Relaxed structures from a DFT study of these cases:
- tricarbonyl(trimethylenemethane)ruthenium adsorbed on a full inhibitor layer of aniline (bound by aniline + OH* → C6H6N* + H2O; 3.9 per nm²) on amorphous Ta2O5 with 4.7 OH per nm²
- the reaction [C6H6N]* + Ru(tmm)(CO)3 → [C6H6N]Ru(tmm)(CO)2* + CO (Ru(tmm)(CO)3 = tricarbonyl(trimethylenemethane)ruthenium) at a full inhibitor layer of aniline (bound by aniline + OH* → C6H6N* + H2O; 3.9 per nm²) on amorphous Ta2O5 with 4.7 OH per nm²
- the reaction Ru(tmm)(CO)3 → Ru(tmm)(CO)2* + CO (Ru(tmm)(CO)3 = tricarbonyl(trimethylenemethane)ruthenium) at a full inhibitor layer of aniline (bound by aniline + OH* → C6H6N* + H2O; 3.9 per nm²) on amorphous Ta2O5 with 4.7 OH per nm²
- tricarbonyl(trimethylenemethane)ruthenium adsorbed on a full inhibitor layer of aniline (bound by aniline + OH* → C6H6N* + H2O; 3.9 per nm²), less one molecule per cell, on amorphous Ta2O5 with 4.7 OH per nm²
- the reaction O-H* + Ru(tmm)(CO)3 → O-Ru(CO)3(tmm·H)* (Ru(tmm)(CO)3 = tricarbonyl(trimethylenemethane)ruthenium) at a full inhibitor layer of aniline (bound by aniline + OH* → C6H6N* + H2O; 3.9 per nm²), less one molecule per cell, on amorphous Ta2O5 with 4.7 OH per nm²
- the reaction Ru(tmm)(CO)3 → Ru(tmm)(CO)2* + CO (Ru(tmm)(CO)3 = tricarbonyl(trimethylenemethane)ruthenium) at a full inhibitor layer of aniline (bound by aniline + OH* → C6H6N* + H2O; 3.9 per nm²), less one molecule per cell, on amorphous Ta2O5 with 4.7 OH per nm²
- the reaction [C6H6N]* + Ru(tmm)(CO)3 → [C6H6N]Ru(tmm)(CO)2* + CO (Ru(tmm)(CO)3 = tricarbonyl(trimethylenemethane)ruthenium) at a full inhibitor layer of aniline (bound by aniline + OH* → C6H6N* + H2O; 3.9 per nm²), less one molecule per cell, on amorphous Ta2O5 with 4.7 OH per nm²

They can include metastable forms and reference structures, such as a clean host or a free molecule. Learned potentials proposed many of the starting structures, and made any amorphous part.

A slab (C37H43N5O64RuTa24), relaxed in r2SCAN+rVV10 with the first 49 atoms held:
174
Lattice="11.1278 0 0 -0.443 11.4116 0 0 0 35" pbc="T T F"
H 3.724 9.519 6
H 2.882 7.387 6.176
O 2.842 9.295 6.318
O 2.924 6.495 6.567
H 0.595 9.244 6.573
H 1.854 0.684 7.546
O 0.745 9.534 7.479
H 6.773 5.905 7.679
O 9.882 7.999 7.74
O 7.698 6.181 7.752
O 4.599 10.291 7.785
O 2.536 0.328 8.125
O 4.84 5.154 8.054
Ta 2.679 9.712 8.248
Ta 3.183 6.081 8.387
O 7.596 0.341 8.471
O 9.711 10.951 8.577
H 5.228 4.593 8.747
O 1.61 5.16 8.701
O 10.525 2.332 8.774
O 10.202 5.142 8.752
Ta 9.133 6.652 8.841
O 3.209 7.957 8.753
Ta 5.841 0.005 9.033
O 1.934 2.64 8.963
Ta 10.502 9.309 9.037
O 4.866 1.625 9.154
Ta 9.224 1.087 9.33
Ta 0.371 3.85 9.551
O 7.918 2.576 9.663
O 1.227 9.525 9.707
Ta 3.028 1.444 9.814
O 8.508 8.423 9.819
O 3.427 10.754 9.916
O -0.254 7.551 10.129
O 3.652 5.793 10.381
O 8.093 5.995 10.474
O 5.946 4.169 10.618
O 5.814 10.594 10.649
Ta 7.89 4.029 10.814
O 9.86 3.814 10.904
O 9.649 0.663 11.041
O 5.704 8.032 10.97
O 10.435 9.963 11.014
O 1.763 1.004 11.234
O 3.557 2.826 11.165
O 1.224 3.877 11.188
Ta 7.494 7.897 11.373
O 2.809 8.551 11.393
Ta 4.323 4.605 11.548
Ta 0.822 8.409 11.567
Ta 4.367 9.517 11.561
Ta -0.263 11.354 12.278
O 1.364 6.806 12.498
O 3.804 11.181 12.535
O -0.061 1.985 12.585
O 8.001 3.492 12.574
O 7.627 9.36 12.55
Ta 1.932 2.693 12.696
O 1.012 9.973 12.727
O 10.289 8.064 12.767
O 2.917 4.629 12.938
O 5.382 5.48 12.908
Ta 10.075 3.606 12.95
O 9.963 5.446 12.962
O 7.734 6.805 12.996
O 4.833 8.911 13.267
O 3.554 2.32 13.685
O 9.608 10.936 13.652
O 1.646 0.859 13.778
H 7.994 1.311 13.799
O 0.776 3.922 13.787
Ta 3.513 0.401 14.089
O 7.523 0.521 14.09
Ta 1.844 5.841 14.119
Ta 9.717 6.976 14.117
Ta 6.539 5.927 14.309
Ta 8.035 10.084 14.32
O 9.367 3.152 14.687
O 2.932 7.344 14.682
O 0.202 6.5 14.987
O 8.726 8.451 14.98
O 8.376 5.675 15.147
Ta 4.229 8.626 15.098
O 3.076 10.13 15.078
H 10.642 1.045 15.179
H 3.346 4.006 15.238
O 6.341 4.298 15.322
O 5.728 7.23 15.261
O 6.178 9.978 15.266
O 4.92 0.893 15.363
N 2.76 4.753 15.604
Ta 8.084 3.783 15.904
Ta 6.583 0.381 16.06
C 10.621 1.118 16.253
H 0.997 2.642 16.296
N 8.326 10.908 16.345
O 7.445 2.049 16.368
C 0.341 2.016 16.893
H 1.738 9.319 16.932
C 9.736 0.322 16.981
C 2.877 4.824 16.981
H 8.118 10.138 16.98
H 4.46 3.367 17.086
N 4.294 8.518 17.137
H 1.283 6.255 17.235
H 7.055 6.379 17.338
H 5.135 8.07 17.486
C 3.824 4.035 17.661
N 8.777 4.339 17.663
C 2.035 5.657 17.736
C 2.081 9.159 17.947
N 6.122 0.011 17.963
H 9.436 3.666 18.064
C 7.81 6.537 18.099
H 5.118 10.577 18.081
C 3.404 8.751 18.181
C 0.334 2.133 18.279
C 9.771 0.407 18.379
C 8.745 5.535 18.387
H 7.131 8.52 18.536
H 6.669 2.55 18.557
H 0.993 2.843 18.769
C 7.847 7.742 18.787
H 0.183 9.631 18.805
C 10.615 1.307 19.015
C 3.934 4.099 19.042
C 1.205 9.327 19.008
H 8.661 11.202 18.971
C 2.153 5.707 19.115
C 6.561 0.505 19.201
O 3.238 0.796 19.263
C 6.858 1.862 19.369
C 9.673 5.752 19.413
H 4.666 3.479 19.549
C 3.813 8.538 19.506
H 10.399 4.98 19.644
H 1.502 6.369 19.673
H 4.817 8.168 19.693
C 3.107 4.941 19.778
C 8.781 7.962 19.795
H 10.59 1.372 20.096
C 9.684 6.951 20.108
H 6.072 10.003 20.182
C 2.808 1.027 20.294
H 8.803 8.905 20.329
C 1.62 9.108 20.319
C 6.321 11.053 20.285
C 7.41 2.324 20.554
H 7.647 3.379 20.65
C 2.932 8.719 20.56
H 3.201 4.995 20.856
H 10.416 7.099 20.893
H 0.925 9.223 21.139
C 7.315 0.11 21.47
C 7.659 1.451 21.608
O 0.532 3.894 21.633
H 3.268 8.53 21.574
C 1.189 2.964 21.766
H 4.987 2.192 22.027
Ru 2.239 1.406 22.098
C 0.738 0.236 22.176
H 7.045 10.83 22.287
O 10.513 10.955 22.27
H 4.125 11.205 22.385
H 8.099 1.812 22.53
C 4.158 2.409 22.691
H 4.034 3.444 22.985
C 3.755 0.058 23.05
C 3.7 1.385 23.578
H 2.873 10.662 23.622
C 2.503 1.699 24.299
H 2.347 2.718 24.631
H 2.043 0.927 24.904

A slab (C37H43N5O64RuTa24), relaxed in r2SCAN+rVV10 with the first 49 atoms held:
174
Lattice="11.1278 0 0 -0.443 11.4116 0 0 0 35" pbc="T T F"
H 3.724 9.519 6
H 2.882 7.387 6.176
O 2.842 9.295 6.318
O 2.924 6.495 6.567
H 0.595 9.244 6.573
H 1.854 0.684 7.546
O 0.745 9.534 7.479
H 6.773 5.905 7.679
O 9.882 7.999 7.74
O 7.698 6.181 7.752
O 4.599 10.291 7.785
O 2.536 0.328 8.125
O 4.84 5.154 8.054
Ta 2.679 9.712 8.248
Ta 3.183 6.081 8.387
O 7.596 0.341 8.471
O 9.711 10.951 8.577
H 5.228 4.593 8.747
O 1.61 5.16 8.701
O 10.525 2.332 8.774
O 10.202 5.142 8.752
Ta 9.133 6.652 8.841
O 3.209 7.957 8.753
Ta 5.841 0.005 9.033
O 1.934 2.64 8.963
Ta 10.502 9.309 9.037
O 4.866 1.625 9.154
Ta 9.224 1.087 9.33
Ta 0.371 3.85 9.551
O 7.918 2.576 9.663
O 1.227 9.525 9.707
Ta 3.028 1.444 9.814
O 8.508 8.423 9.819
O 3.427 10.754 9.916
O -0.254 7.551 10.129
O 3.652 5.793 10.381
O 8.093 5.995 10.474
O 5.946 4.169 10.618
O 5.814 10.594 10.649
Ta 7.89 4.029 10.814
O 9.86 3.814 10.904
O 9.649 0.663 11.041
O 5.704 8.032 10.97
O 10.435 9.963 11.014
O 1.763 1.004 11.234
O 3.557 2.826 11.165
O 1.224 3.877 11.188
Ta 7.494 7.897 11.373
O 2.809 8.551 11.393
Ta 4.322 4.604 11.548
Ta 0.823 8.415 11.566
Ta 4.367 9.518 11.562
Ta -0.262 11.358 12.278
O 1.366 6.807 12.5
O 7.63 9.361 12.548
O 3.807 11.179 12.535
O -0.061 1.987 12.584
O 8 3.494 12.575
Ta 1.934 2.698 12.699
O 1.014 9.978 12.725
O 10.294 8.066 12.768
O 2.916 4.628 12.939
O 5.384 5.481 12.906
Ta 10.074 3.607 12.951
O 9.964 5.447 12.959
O 7.738 6.805 12.996
O 4.83 8.905 13.266
O 3.56 2.321 13.677
O 9.611 10.94 13.654
O 1.648 0.864 13.779
H 8.003 1.313 13.802
O 0.774 3.926 13.788
Ta 3.515 0.405 14.087
O 7.527 0.524 14.087
Ta 1.836 5.844 14.118
Ta 9.713 6.978 14.114
Ta 6.541 5.923 14.307
Ta 8.035 10.087 14.317
O 9.368 3.148 14.689
O 2.928 7.352 14.681
O 0.197 6.499 14.986
O 8.723 8.45 14.977
O 8.378 5.672 15.148
Ta 4.225 8.627 15.098
O 3.077 10.135 15.08
H 10.621 1.069 15.208
H 3.403 4.06 15.239
O 6.343 4.293 15.319
O 5.73 7.227 15.255
O 6.175 9.981 15.256
O 4.921 0.901 15.357
N 2.765 4.764 15.604
Ta 8.086 3.78 15.906
Ta 6.582 0.38 16.056
C 10.62 1.102 16.284
N 8.318 10.9 16.346
O 7.444 2.048 16.373
H 1.017 2.604 16.361
C 0.364 1.961 16.945
C 9.739 0.288 16.998
C 2.853 4.821 16.983
H 1.78 9.421 16.966
H 8.098 10.125 16.972
H 4.596 3.565 17.084
N 4.303 8.501 17.139
H 1.103 6.059 17.239
H 7.176 6.462 17.268
H 5.137 8.029 17.475
C 3.874 4.132 17.664
N 8.771 4.325 17.672
C 1.909 5.534 17.741
N 5.668 11.375 17.943
C 2.093 9.147 17.966
H 5.144 10.5 18.021
H 9.405 3.634 18.082
C 7.855 6.55 18.107
C 3.395 8.667 18.183
C 0.391 2.014 18.335
C 9.795 0.319 18.397
C 8.717 5.496 18.436
H 6.703 2.476 18.603
H 7.21 8.537 18.573
H 1.067 2.693 18.845
H 0.194 9.606 18.832
C 7.873 7.721 18.852
C 3.956 4.175 19.048
C 1.198 9.242 19.022
H 8.683 11.101 18.976
C 10.671 1.174 19.053
C 1.991 5.551 19.123
C 6.531 0.421 19.201
C 6.846 1.768 19.407
H 4.758 3.643 19.548
C 3.766 8.311 19.489
C 9.552 5.631 19.552
H 1.255 6.112 19.686
H 4.755 7.895 19.66
H 10.215 4.816 19.818
C 3.013 4.882 19.788
C 8.718 7.862 19.947
H 3.126 1.821 20.009
H 10.678 1.188 20.136
H 5.964 9.899 20.134
H 2.853 0.013 20.24
C 9.547 6.801 20.297
C 1.573 8.874 20.312
C 6.241 10.939 20.268
C 2.864 8.411 20.535
H 8.727 8.782 20.521
C 7.356 2.194 20.625
C 3.105 0.971 20.68
H 7.604 3.242 20.757
H 3.075 4.925 20.869
H 0.863 8.941 21.127
H 10.207 6.883 21.153
H 3.169 8.096 21.527
C 6.753 11.372 21.483
C 7.549 1.293 21.667
O 0.38 3.818 21.719
H 4.113 3.16 21.83
C 3.913 1.003 21.855
C 0.994 2.904 22.042
H 6.877 10.66 22.291
O 10.444 10.753 22.258
C 0.599 0.112 22.389
H 3.025 10.361 22.374
C 4.06 2.286 22.465
Ru 2.005 1.385 22.607
H 7.955 1.627 22.614
C 3.256 11.34 22.774
H 4.573 2.354 23.417
H 3.762 11.366 23.731
C 1.772 1.66 24.484
O 1.673 1.821 25.613

A slab (C37H43N5O64RuTa24), relaxed in r2SCAN+rVV10 with the first 49 atoms held:
174
Lattice="11.1278 0 0 -0.443 11.4116 0 0 0 35" pbc="T T F"
H 3.724 9.519 6
H 2.882 7.387 6.176
O 2.842 9.295 6.318
O 2.924 6.495 6.567
H 0.595 9.244 6.573
H 1.854 0.684 7.546
O 0.745 9.534 7.479
H 6.773 5.905 7.679
O 9.882 7.999 7.74
O 7.698 6.181 7.752
O 4.599 10.291 7.785
O 2.536 0.328 8.125
O 4.84 5.154 8.054
Ta 2.679 9.712 8.248
Ta 3.183 6.081 8.387
O 7.596 0.341 8.471
O 9.711 10.951 8.577
H 5.228 4.593 8.747
O 1.61 5.16 8.701
O 10.525 2.332 8.774
O 10.202 5.142 8.752
Ta 9.133 6.652 8.841
O 3.209 7.957 8.753
Ta 5.841 0.005 9.033
O 1.934 2.64 8.963
Ta 10.502 9.309 9.037
O 4.866 1.625 9.154
Ta 9.224 1.087 9.33
Ta 0.371 3.85 9.551
O 7.918 2.576 9.663
O 1.227 9.525 9.707
Ta 3.028 1.444 9.814
O 8.508 8.423 9.819
O 3.427 10.754 9.916
O -0.254 7.551 10.129
O 3.652 5.793 10.381
O 8.093 5.995 10.474
O 5.946 4.169 10.618
O 5.814 10.594 10.649
Ta 7.89 4.029 10.814
O 9.86 3.814 10.904
O 9.649 0.663 11.041
O 5.704 8.032 10.97
O 10.435 9.963 11.014
O 1.763 1.004 11.234
O 3.557 2.826 11.165
O 1.224 3.877 11.188
Ta 7.494 7.897 11.373
O 2.809 8.551 11.393
Ta 4.324 4.607 11.549
Ta 0.822 8.412 11.567
Ta 4.368 9.517 11.562
Ta -0.263 11.356 12.278
O 1.364 6.805 12.498
O 7.63 9.361 12.55
O 3.808 11.181 12.533
O -0.06 1.986 12.583
O 8.001 3.49 12.572
Ta 1.936 2.694 12.695
O 1.012 9.975 12.725
O 10.291 8.064 12.767
Ta 10.076 3.607 12.948
O 2.914 4.625 12.935
O 5.381 5.487 12.908
O 9.962 5.446 12.959
O 7.733 6.806 12.999
O 4.832 8.908 13.267
O 3.558 2.321 13.682
O 9.609 10.94 13.653
O 1.648 0.86 13.776
H 7.994 1.311 13.805
O 0.775 3.924 13.788
Ta 3.514 0.4 14.087
O 7.522 0.521 14.092
Ta 1.836 5.838 14.116
Ta 9.711 6.977 14.115
Ta 6.535 5.93 14.315
Ta 8.036 10.086 14.319
O 9.366 3.151 14.683
O 2.925 7.342 14.684
O 0.196 6.498 14.985
O 8.726 8.452 14.98
O 8.372 5.676 15.147
Ta 4.222 8.621 15.097
O 3.07 10.127 15.063
H 10.634 1.06 15.184
H 3.34 4.001 15.239
O 6.337 4.296 15.316
O 5.719 7.227 15.273
O 6.182 9.978 15.265
O 4.918 0.887 15.368
N 2.759 4.755 15.601
Ta 8.081 3.779 15.898
Ta 6.582 0.376 16.064
C 10.622 1.12 16.259
H 1.004 2.638 16.311
N 8.326 10.909 16.347
O 7.444 2.047 16.362
C 0.35 2.007 16.904
H 1.709 9.315 16.854
C 9.741 0.317 16.985
C 2.895 4.851 16.974
H 8.12 10.136 16.979
H 4.462 3.378 17.089
N 4.267 8.547 17.138
H 1.319 6.303 17.219
H 6.997 6.322 17.395
H 5.1 8.107 17.514
C 3.841 4.064 17.659
N 8.782 4.331 17.654
C 2.071 5.706 17.722
C 2.036 9.206 17.881
N 6.129 0.018 17.971
H 9.447 3.662 18.051
C 7.786 6.51 18.115
H 5.111 10.595 18.098
C 3.357 8.821 18.156
C 0.357 2.104 18.292
C 9.789 0.384 18.383
C 8.755 5.532 18.372
H 6.671 2.559 18.556
H 7.084 8.482 18.566
H 0.119 9.694 18.681
H 1.024 2.804 18.784
C 7.827 7.722 18.79
C 1.138 9.412 18.916
C 10.644 1.27 19.025
C 3.968 4.155 19.036
H 8.683 11.171 18.972
C 2.208 5.786 19.098
C 6.586 0.515 19.201
O 3.261 0.846 19.296
C 6.877 1.873 19.365
C 9.723 5.778 19.352
H 4.697 3.535 19.547
C 3.742 8.67 19.497
H 10.475 5.024 19.557
H 1.571 6.466 19.651
H 4.744 8.315 19.719
C 3.161 5.022 19.766
C 8.8 7.971 19.753
C 9.737 6.983 20.037
H 10.635 1.313 20.108
C 1.529 9.255 20.243
H 6.128 10.012 20.181
C 2.853 1.1 20.33
H 8.824 8.919 20.279
C 6.369 11.063 20.282
C 7.446 2.339 20.541
C 2.84 8.89 20.526
H 7.678 3.395 20.634
H 3.268 5.097 20.841
H 10.5 7.155 20.787
H 0.816 9.404 21.043
C 7.379 0.124 21.458
C 7.716 1.468 21.592
O 0.559 3.98 21.591
H 3.159 8.753 21.554
C 1.237 3.07 21.75
H 5.053 2.37 21.949
Ru 2.323 1.548 22.13
C 0.843 0.363 22.314
H 7.126 10.845 22.272
H 4.245 11.401 22.444
H 8.167 1.831 22.506
O 10.628 11.081 22.475
C 4.238 2.609 22.621
H 4.104 3.656 22.863
C 3.885 0.274 23.113
C 3.82 1.627 23.572
H 3.032 10.903 23.739
C 2.636 1.96 24.306
H 2.473 2.994 24.586
H 2.204 1.216 24.963

A slab (C30H37N5O61Ta24), relaxed in r2SCAN+rVV10 with the first 49 atoms held:
157
Lattice="11.1278 0 0 -0.443 11.4116 0 0 0 30" pbc="T T F"
H 3.724 9.519 6
H 2.882 7.387 6.176
O 2.842 9.295 6.318
O 2.924 6.495 6.567
H 0.595 9.244 6.573
H 1.854 0.684 7.546
O 0.745 9.534 7.479
H 6.773 5.905 7.679
O 9.882 7.999 7.74
O 7.698 6.181 7.752
O 4.599 10.291 7.785
O 2.536 0.328 8.125
O 4.84 5.154 8.054
Ta 2.679 9.712 8.248
Ta 3.183 6.081 8.387
O 7.596 0.341 8.471
O 9.711 10.951 8.577
H 5.228 4.593 8.747
O 1.61 5.16 8.701
O 10.525 2.332 8.774
O 10.202 5.142 8.752
Ta 9.133 6.652 8.841
O 3.209 7.957 8.753
Ta 5.841 0.005 9.033
O 1.934 2.64 8.963
Ta 10.502 9.309 9.037
O 4.866 1.625 9.154
Ta 9.224 1.087 9.33
Ta 0.371 3.85 9.551
O 7.918 2.576 9.663
O 1.227 9.525 9.707
Ta 3.028 1.444 9.814
O 8.508 8.423 9.819
O 3.427 10.754 9.916
O -0.254 7.551 10.129
O 3.652 5.793 10.381
O 8.093 5.995 10.474
O 5.946 4.169 10.618
O 5.814 10.594 10.649
Ta 7.89 4.029 10.814
O 9.86 3.814 10.904
O 9.649 0.663 11.041
O 5.704 8.032 10.97
O 10.435 9.963 11.014
O 1.763 1.004 11.234
O 3.557 2.826 11.165
O 1.224 3.877 11.188
Ta 7.494 7.897 11.373
O 2.809 8.551 11.393
Ta 4.324 4.606 11.55
Ta 0.822 8.412 11.565
Ta 4.368 9.518 11.56
Ta -0.258 11.357 12.274
O 1.352 6.798 12.481
O 7.633 9.363 12.547
O 3.811 11.183 12.529
O -0.059 1.986 12.583
O 8 3.484 12.572
Ta 1.933 2.7 12.697
O 1.01 9.974 12.729
O 10.285 8.061 12.763
O 2.914 4.626 12.935
O 5.381 5.484 12.912
Ta 10.072 3.602 12.954
O 9.955 5.442 12.965
O 7.724 6.808 13.002
O 4.836 8.911 13.263
O 3.559 2.328 13.679
O 9.613 10.943 13.653
O 1.653 0.863 13.779
H 7.978 1.305 13.782
O 0.774 3.925 13.788
Ta 3.522 0.41 14.082
O 7.513 0.513 14.078
Ta 1.84 5.852 14.107
Ta 9.71 6.977 14.115
Ta 6.53 5.929 14.321
Ta 8.042 10.089 14.315
O 2.936 7.348 14.644
O 9.366 3.138 14.69
O 0.2 6.51 14.979
O 8.722 8.452 14.978
O 8.369 5.668 15.144
Ta 4.233 8.625 15.097
O 3.093 10.134 15.066
H 10.725 0.992 15.221
H 3.278 3.98 15.269
O 6.331 4.293 15.321
O 5.71 7.22 15.29
O 6.174 9.974 15.268
O 4.918 0.908 15.36
N 2.741 4.775 15.612
Ta 8.076 3.772 15.899
Ta 6.58 0.372 16.055
C 10.658 1.087 16.291
N 8.323 10.916 16.339
O 7.438 2.041 16.366
H 1.093 2.549 16.38
H 1.759 9.596 16.895
C 9.714 0.339 16.995
C 0.384 1.962 16.956
C 2.838 4.862 16.987
H 8.113 10.144 16.971
N 4.203 8.511 17.138
H 4.151 3.163 17.166
H 1.522 6.563 17.169
H 6.851 6.193 17.474
H 4.954 7.937 17.509
N 8.774 4.345 17.649
C 3.615 3.937 17.711
C 2.136 5.845 17.703
C 2.109 9.5 17.914
N 5.683 11.393 17.952
H 9.457 3.702 18.058
C 7.704 6.489 18.076
H 5.23 10.486 18.076
C 3.368 8.935 18.169
C 0.325 2.105 18.339
C 8.756 5.591 18.288
C 9.673 0.471 18.39
H 6.938 8.455 18.448
H 6.393 2.582 18.477
C 7.748 7.757 18.64
H 0.339 10.357 18.739
H 1.002 2.783 18.848
C 1.306 9.921 18.962
H 8.501 11.315 18.956
C 10.527 1.344 19.051
C 3.676 3.993 19.095
C 2.221 5.902 19.085
C 9.817 5.97 19.117
C 6.447 0.557 19.19
C 6.596 1.941 19.323
H 10.639 5.28 19.275
C 8.813 8.139 19.448
C 3.768 8.779 19.505
H 4.262 3.257 19.633
H 1.689 6.688 19.61
C 9.84 7.232 19.69
H 4.713 8.286 19.716
C 2.984 4.98 19.794
H 8.843 9.129 19.888
H 10.462 1.429 20.13
H 6.111 10.088 20.227
H 10.678 7.52 20.314
C 1.724 9.788 20.284
C 6.229 11.161 20.313
C 6.999 2.494 20.529
C 2.959 9.207 20.547
H 7.114 3.57 20.602
H 3.039 5.027 20.875
H 1.093 10.131 21.095
C 7.064 0.311 21.519
C 7.242 1.686 21.634
H 3.298 9.081 21.569
H 6.796 11.078 22.372
H 7.555 2.122 22.575

A slab (C37H43N5O64RuTa24), relaxed in r2SCAN+rVV10 with the first 49 atoms held:
174
Lattice="11.1278 0 0 -0.443 11.4116 0 0 0 35" pbc="T T F"
H 3.724 9.519 6
H 2.882 7.387 6.176
O 2.842 9.295 6.318
O 2.924 6.495 6.567
H 0.595 9.244 6.573
H 1.854 0.684 7.546
O 0.745 9.534 7.479
H 6.773 5.905 7.679
O 9.882 7.999 7.74
O 7.698 6.181 7.752
O 4.599 10.291 7.785
O 2.536 0.328 8.125
O 4.84 5.154 8.054
Ta 2.679 9.712 8.248
Ta 3.183 6.081 8.387
O 7.596 0.341 8.471
O 9.711 10.951 8.577
H 5.228 4.593 8.747
O 1.61 5.16 8.701
O 10.525 2.332 8.774
O 10.202 5.142 8.752
Ta 9.133 6.652 8.841
O 3.209 7.957 8.753
Ta 5.841 0.005 9.033
O 1.934 2.64 8.963
Ta 10.502 9.309 9.037
O 4.866 1.625 9.154
Ta 9.224 1.087 9.33
Ta 0.371 3.85 9.551
O 7.918 2.576 9.663
O 1.227 9.525 9.707
Ta 3.028 1.444 9.814
O 8.508 8.423 9.819
O 3.427 10.754 9.916
O -0.254 7.551 10.129
O 3.652 5.793 10.381
O 8.093 5.995 10.474
O 5.946 4.169 10.618
O 5.814 10.594 10.649
Ta 7.89 4.029 10.814
O 9.86 3.814 10.904
O 9.649 0.663 11.041
O 5.704 8.032 10.97
O 10.435 9.963 11.014
O 1.763 1.004 11.234
O 3.557 2.826 11.165
O 1.224 3.877 11.188
Ta 7.494 7.897 11.373
O 2.809 8.551 11.393
Ta 4.363 9.522 11.539
Ta 4.332 4.605 11.554
Ta 0.819 8.421 11.562
Ta -0.269 11.359 12.283
O 1.372 6.819 12.514
O 3.802 11.216 12.483
O -0.077 1.992 12.597
O 7.987 3.521 12.57
O 7.601 9.368 12.572
Ta 1.915 2.71 12.699
O 10.276 8.059 12.734
O 1.008 9.972 12.726
O 2.891 4.645 12.908
O 10 5.44 12.941
Ta 10.041 3.599 12.971
O 5.405 5.418 12.955
O 7.735 6.806 12.998
O 4.838 8.953 13.246
O 3.535 2.348 13.705
O 9.615 10.923 13.664
O 1.65 0.853 13.753
O 0.759 3.922 13.809
Ta 3.522 0.405 14.046
H 8.298 1.388 14.128
Ta 1.861 5.863 14.115
Ta 9.722 6.962 14.093
O 7.707 0.629 14.245
Ta 8.028 10.067 14.321
Ta 6.57 5.88 14.363
O 9.233 3.124 14.666
O 2.986 7.36 14.664
H 3.389 4.01 15.005
O 0.222 6.514 14.987
O 8.777 8.467 14.984
O 3.114 10.166 15.01
O 8.443 5.686 15.128
Ta 4.29 8.63 15.086
O 6.179 10.024 15.232
O 5.026 0.911 15.279
H 10.575 0.954 15.35
O 5.763 7.246 15.268
O 6.402 4.326 15.436
N 2.857 4.715 15.515
Ta 6.636 0.455 16.064
Ta 8.185 3.805 16.107
H 1.529 8.608 16.151
C 10.778 0.666 16.37
H 1.492 1.754 16.422
H 4.248 2.741 16.527
N 8.233 10.79 16.469
O 7.552 2.107 16.613
H 10.734 4.787 16.666
H 10.625 3.031 16.805
C 2.996 4.459 16.859
C 0.819 1.108 16.979
H 7.933 9.976 17.004
N 4.057 8.655 17.118
C 9.435 11.263 17.063
C 10.193 3.969 17.154
C 1.614 8.608 17.228
C 3.747 3.341 17.279
H 1.836 6.135 17.54
H 10.646 8.356 17.478
H 8.803 5.7 17.63
H 4.862 8.556 17.729
H 4.356 11.28 17.713
N 5.781 0.107 17.848
N 7.923 5.218 17.799
C 2.398 5.259 17.84
C 2.877 8.702 17.848
C 0.471 8.451 17.991
H 5.2 5.303 18.172
C 1.104 0.788 18.301
C 9.758 10.906 18.378
C 3.862 3.027 18.62
C 10.322 4.03 18.613
C 7.165 6.094 18.59
H 10.871 6.099 18.719
H 1.993 1.18 18.778
C 5.775 5.99 18.781
H 8.158 0.531 18.868
H 9.411 2.103 18.932
H 4.459 2.175 18.92
H 9.098 10.236 18.92
C -0.225 11.387 18.994
H 8.929 7.252 19.101
C 6.091 0.122 19.203
C 2.53 4.934 19.182
C 2.905 8.766 19.249
C 10.622 5.217 19.294
C 9.821 2.967 19.439
C 7.909 7.018 19.38
C 0.528 8.426 19.382
C 7.405 0.343 19.618
C 3.246 3.816 19.589
H 3.857 8.91 19.74
Ru 8.489 4.632 19.844
C 5.184 6.724 19.784
H 2.077 5.584 19.921
H 4.124 6.61 19.945
H 3.626 11.237 19.88
H 10.756 8.302 19.974
C 1.753 8.615 20.005
H -0.014 11.104 20.018
C 4.66 11.36 20.183
H 10.361 2.73 20.35
H -0.061 5.18 20.28
C 6.935 3.712 20.4
C 7.264 7.781 20.37
H 3.356 3.579 20.64
C 5.916 7.612 20.587
O 6.048 3.154 20.864
H 7.831 8.506 20.941
C 7.741 0.32 20.961
H 1.819 8.642 21.088
H 8.774 0.489 21.251
H 5.417 8.185 21.36
C 5.001 11.344 21.527
C 9.012 4.633 21.615
C 6.766 0.099 21.928
H 4.222 11.207 22.269
O 9.362 4.658 22.71
H 7.025 0.085 22.979
O -0.036 1.108 26.184
C 0.635 0.302 26.592
